Relaxed surfaces of BaCdTi2O6 (Fm-3m)

Miller indices refer to the conventional cell with roughly a = 7.8 Å. A slab's termination, or an adsorbate's site, needn't be the most stable one. Unless it was free, the lattice is the bulk crystal's, which may come from another functional.

A (211) slab (7 Ba, 7 Cd, 42 O and 14 Ti atoms), relaxed in r2SCAN with the first 26 atoms held:
70
Lattice="5.548 0 0 0 13.5899 0 0 0 27.0111" pbc="T T F"
Ba 0 0 11.904
O 2.774 0 11.904
Ti 0 3.397 11.904
Cd 0 6.795 11.904
O 2.774 6.795 11.904
Ti 0 10.192 11.904
O 1.387 4.53 12.705
O 4.161 4.53 12.705
O 1.387 11.325 12.705
O 4.161 11.325 12.705
O 0 2.265 13.506
Cd 2.774 2.265 13.506
Ti 2.774 5.662 13.506
O 0 9.06 13.506
Ba 2.774 9.06 13.506
Ti 2.774 12.457 13.506
O 1.387 0 14.306
O 4.161 0 14.306
O 1.387 6.795 14.306
O 4.161 6.795 14.306
Ti 0 1.132 15.107
Ba 0 4.53 15.107
O 2.774 4.53 15.107
Ti 0 7.927 15.107
Cd 0 11.325 15.107
O 2.774 11.325 15.107
O 0.156 11.667 7.471
O 5.451 4.395 7.929
Ba 0.032 9.289 8.417
Cd 5.522 2.408 8.718
O 2.168 2.146 8.825
Ti 5.536 5.845 8.948
Ti 0.13 12.6 8.883
O 2.932 9.475 8.953
O 4.507 0.463 9.141
O 4.073 6.895 9.081
O 1.408 7.005 9.218
O 1.812 13.089 9.547
Ti 2.803 1.152 10.116
Ti 2.841 8.124 10.112
Ba 2.761 4.573 10.248
O 5.174 11.344 10.202
Cd 2.811 11.273 10.486
O 0.009 4.975 10.555
O 4.3 2.433 10.809
O 4.443 8.774 11.105
O 1.516 9.288 11.056
O 1.52 2.294 11.289
O 1.52 2.235 15.722
O 4.443 9.346 15.906
O 1.516 8.832 15.955
O 4.3 2.097 16.202
Cd 2.811 6.847 16.525
O 0.009 13.144 16.456
O 5.174 6.776 16.81
Ba 2.761 13.547 16.763
Ti 2.803 3.378 16.895
Ti 2.841 9.996 16.899
O 1.812 5.03 17.464
O 1.408 11.115 17.793
O 4.507 4.067 17.87
O 4.073 11.225 17.93
Ti 0.13 5.52 18.128
O 2.932 8.645 18.058
Ti 5.536 12.275 18.063
O 2.168 2.384 18.186
Cd 5.522 2.122 18.293
Ba 0.032 8.83 18.594
O 5.451 0.135 19.082
O 0.156 6.453 19.54

A (211) slab (7 Ba, 7 Cd, 42 O and 14 Ti atoms), relaxed in r2SCAN with the first 30 atoms held:
70
Lattice="5.548 0 0 0 13.5899 0 0 0 27.8118" pbc="T T F"
O 0 2.265 11.904
Cd 2.774 2.265 11.904
Ti 2.774 5.662 11.904
O 0 9.06 11.904
Ba 2.774 9.06 11.904
Ti 2.774 12.457 11.904
O 1.387 0 12.705
O 4.161 0 12.705
O 1.387 6.795 12.705
O 4.161 6.795 12.705
Ti 0 1.132 13.506
Ba 0 4.53 13.506
O 2.774 4.53 13.506
Ti 0 7.927 13.506
Cd 0 11.325 13.506
O 2.774 11.325 13.506
O 1.387 2.265 14.306
O 4.161 2.265 14.306
O 1.387 9.06 14.306
O 4.161 9.06 14.306
O 0 0 15.107
Ba 2.774 0 15.107
Ti 2.774 3.397 15.107
O 0 6.795 15.107
Cd 2.774 6.795 15.107
Ti 2.774 10.192 15.107
O 1.387 4.53 15.908
O 4.161 4.53 15.908
O 1.387 11.325 15.908
O 4.161 11.325 15.908
O 2.748 7.503 7.475
O 2.768 0.283 7.606
Cd 2.817 11.716 7.641
Ba 2.764 5.055 8.193
O 5.528 4.919 8.37
Ti 2.792 8.898 8.438
Ti 2.775 1.477 8.904
O 1.368 2.623 9.142
O 4.205 2.592 9.129
O 1.334 8.887 9.536
O 4.226 8.766 9.568
Ti 5.541 3.873 9.739
Ba 0 0.209 10.346
O 2.772 0.433 10.414
Cd 5.532 6.93 10.477
Ti 0.003 10.134 10.471
O 1.416 5.093 10.637
O 4.117 5.029 10.665
O 4.177 11.348 10.868
O 1.337 11.362 10.919
O 2.73 8.811 16.354
O 3.039 2.215 16.801
Cd 5.434 2.485 16.832
Ba 5.484 9.029 16.923
Ti 5.472 12.463 16.908
Ti 0.013 5.575 16.972
O 0.883 0.559 17.444
O 4.122 6.68 17.506
O 1.289 6.766 17.655
O 3.652 13.125 17.754
Ti 2.606 1.022 18.144
O 0.001 4.219 18.182
Cd 2.653 11.173 18.17
O 0.447 11.492 18.25
Ti 2.819 7.593 18.506
O 3.286 9.327 18.861
Ba 2.776 4.399 18.97
O 3.403 1.859 19.642
O 1.935 1.902 19.677
O 2.833 6.701 19.959

A (110) slab (4 Ba, 4 Cd, 24 O and 8 Ti atoms), relaxed in r2SCAN with the first 16 atoms held:
40
Lattice="5.548 0 0 0 7.8461 0 0 0 26.8961" pbc="T T F"
Ba 0 0 12.061
O 2.774 0 12.061
Ti 2.774 1.962 12.061
Cd 0 3.923 12.061
O 2.774 3.923 12.061
Ti 2.774 5.885 12.061
O 1.387 1.962 13.448
O 4.161 1.962 13.448
O 1.387 5.885 13.448
O 4.161 5.885 13.448
O 0 0 14.835
Cd 2.774 0 14.835
Ti 0 1.962 14.835
O 0 3.923 14.835
Ba 2.774 3.923 14.835
Ti 0 5.885 14.835
O 1.616 1.625 8.387
O 1.616 6.221 8.387
O 5.418 3.923 8.914
Ba 2.754 3.923 9.075
O 5.166 0 9.213
Cd 2.916 0 9.291
Ti 0.16 1.945 9.312
Ti 0.16 5.901 9.312
O 3.84 1.927 10.486
O 3.84 5.919 10.486
O 1.032 2.224 10.888
O 1.032 5.622 10.888
O 3.806 1.699 16.008
O 3.806 6.147 16.008
O 1.066 1.996 16.41
O 1.066 5.85 16.41
Ti 2.934 1.978 17.584
Cd 0.142 3.923 17.605
Ti 2.934 5.868 17.584
O 2.392 3.923 17.683
Ba 5.528 0 17.821
O 2.644 0 17.982
O 4.39 2.298 18.509
O 4.39 5.548 18.509

A (100) slab (3 Ba, 3 Cd, 18 O and 6 Ti atoms), relaxed in r2SCAN with the first 10 atoms held:
30
Lattice="5.548 0 0 0 5.548 0 0 0 25.6076" pbc="T T F"
Ti 2.774 0 11.823
O 1.387 1.387 11.823
O 4.161 1.387 11.823
Ti 0 2.774 11.823
O 1.387 4.161 11.823
O 4.161 4.161 11.823
Cd 0 0 13.785
O 2.774 0 13.785
O 0 2.774 13.785
Ba 2.774 2.774 13.785
O 1.398 1.398 7.8
O 4.151 1.398 7.8
O 1.398 4.151 7.8
O 4.151 4.151 7.8
Ti 2.774 0 7.962
Ti 0 2.774 7.962
Cd 2.774 2.774 9.086
Ba 0 0 9.827
O 2.774 0 9.765
O 0 2.774 9.765
Ti 2.774 0 15.843
O 1.382 1.382 15.798
O 4.166 1.382 15.798
Ti 0 2.774 15.843
O 1.382 4.166 15.798
O 4.166 4.166 15.798
Cd 2.774 2.774 17.183
O 2.774 0 17.721
O 0 2.774 17.721
Ba 0 0 17.833
